Relaxed surfaces of SnGe (P63mc)

Miller indices refer to the conventional cell with roughly a = 4.3 Å, c = 7.0 Å. A slab's termination, or an adsorbate's site, needn't be the most stable one. Unless it was free, the lattice is the bulk crystal's, which may come from another functional.

A (10-10) slab (8 Ge and 8 Sn atoms), relaxed in r2SCAN:
16
Lattice="4.3176 0 0 0 7.1209 0 0 0 26.7438" pbc="T T F"
Ge 2.159 2.788 6.816
Sn 2.159 0.344 7.691
Sn 0 3.402 8.305
Ge 0 6.099 8.357
Ge 0 2.628 10.854
Sn 0 7.081 10.89
Sn 2.159 3.504 12.109
Ge 2.159 6.169 12.137
Ge 2.159 2.608 14.607
Sn 2.159 7.065 14.635
Sn 0 3.52 15.854
Ge 0 6.188 15.89
Ge 0 2.538 18.386
Sn 0 6.962 18.438
Sn 2.159 3.904 19.053
Ge 2.159 6.348 19.928

A (11-20) slab (14 Ge and 14 Sn atoms), relaxed in r2SCAN:
28
Lattice="7.1209 0 0 0 7.4783 0 0 0 27.2328" pbc="T T F"
Ge 6.228 2.337 6.857
Ge 2.668 5.141 6.857
Sn 3.773 2.881 7.634
Sn 0.212 4.597 7.634
Sn 7.066 1.316 9.222
Sn 3.506 6.163 9.222
Ge 2.606 1.2 9.283
Ge 6.166 6.278 9.283
Ge 6.195 2.495 11.443
Ge 2.634 4.984 11.443
Sn 3.527 2.481 11.456
Sn 7.087 4.998 11.456
Ge 2.629 1.225 13.616
Sn 7.087 1.27 13.616
Sn 3.526 6.209 13.616
Ge 6.189 6.253 13.616
Sn 3.527 2.481 15.776
Ge 6.195 2.495 15.79
Ge 2.634 4.984 15.79
Sn 7.087 4.998 15.776
Ge 2.606 1.2 17.949
Ge 6.166 6.278 17.949
Sn 7.066 1.316 18.011
Sn 3.506 6.163 18.011
Sn 3.773 2.881 19.599
Sn 0.212 4.597 19.599
Ge 6.228 2.337 20.375
Ge 2.668 5.141 20.375

A (21-30) slab (16 Ge and 16 Sn atoms), relaxed in r2SCAN:
32
Lattice="7.1209 0 0 0 11.4233 0 0 0 24.6439" pbc="T T F"
Ge 2.666 9.083 6.833
Ge 6.205 6.34 7.377
Sn 0.23 8.679 7.738
Sn 3.759 7.039 8.062
Ge 2.763 1.69 8.183
Sn 0.305 1.449 9.025
Sn 3.419 10.599 8.965
Ge 6.1 10.604 9.019
Sn 7.059 5.774 9.891
Ge 2.6 5.652 9.979
Sn 3.466 3.152 10.334
Ge 6.135 3.307 10.366
Ge 2.606 9.764 11.364
Sn 7.051 9.777 11.418
Sn 3.498 7.31 11.89
Ge 6.171 7.306 11.882
Ge 2.611 2.486 12.762
Sn 7.059 2.482 12.754
Sn 3.49 0.015 13.226
Ge 6.166 0.028 13.279
Ge 2.574 6.484 14.278
Sn 7.027 6.64 14.31
Ge 6.16 4.14 14.665
Sn 3.498 4.017 14.753
Sn 3.865 8.342 15.619
Ge 2.539 10.611 15.625
Sn 6.979 10.616 15.679
Ge 6.323 8.102 16.461
Sn 0.198 2.752 16.582
Sn 3.79 1.112 16.906
Ge 2.645 3.451 17.267
Ge 6.226 0.709 17.811

A (10-11) slab (20 Ge and 20 Sn atoms), relaxed in r2SCAN with the first 20 atoms held:
40
Lattice="8.3276 0 0 -2.2385 8.34 0 0 0 30.8325" pbc="T T F"
Ge 1.966 2.763 11.689
Ge 0.847 6.933 11.689
Ge 6.13 1.645 12.241
Ge 5.011 5.815 12.241
Sn 5.777 3.786 13.761
Sn 4.658 7.956 13.761
Sn 1.613 2.668 14.313
Sn 0.494 6.838 14.313
Ge 0.847 0.227 15
Ge -0.272 4.397 15
Ge 3.891 3.28 15.551
Ge 2.772 7.45 15.551
Sn 4.658 1.25 17.071
Sn 3.538 5.42 17.071
Sn 0.494 0.133 17.623
Sn -0.626 4.303 17.623
Ge 6.936 1.862 18.31
Ge 5.817 6.032 18.31
Ge 2.772 0.744 18.862
Ge 1.653 4.914 18.862
Sn 1.356 1.723 7.455
Ge 2.69 5.091 8.199
Ge 3.963 1.258 8.305
Sn 3.545 7.634 8.384
Sn 4.985 3.713 8.479
Ge -0.771 4.238 8.659
Ge 6.064 8.281 8.935
Sn -0.329 2.213 10.419
Sn -1.393 6.221 10.412
Sn 3.85 1.037 11.006
Sn 2.746 5.209 10.958
Sn 1.764 7.162 20.257
Sn 2.375 2.902 20.42
Sn 5.754 5.861 20.941
Sn 6.577 1.971 21.068
Ge 0.136 5.371 21.557
Ge 3.945 7.69 21.773
Ge 4.511 3.687 21.878
Ge 0.427 2.999 22.329
Sn 2.746 5.559 23.153
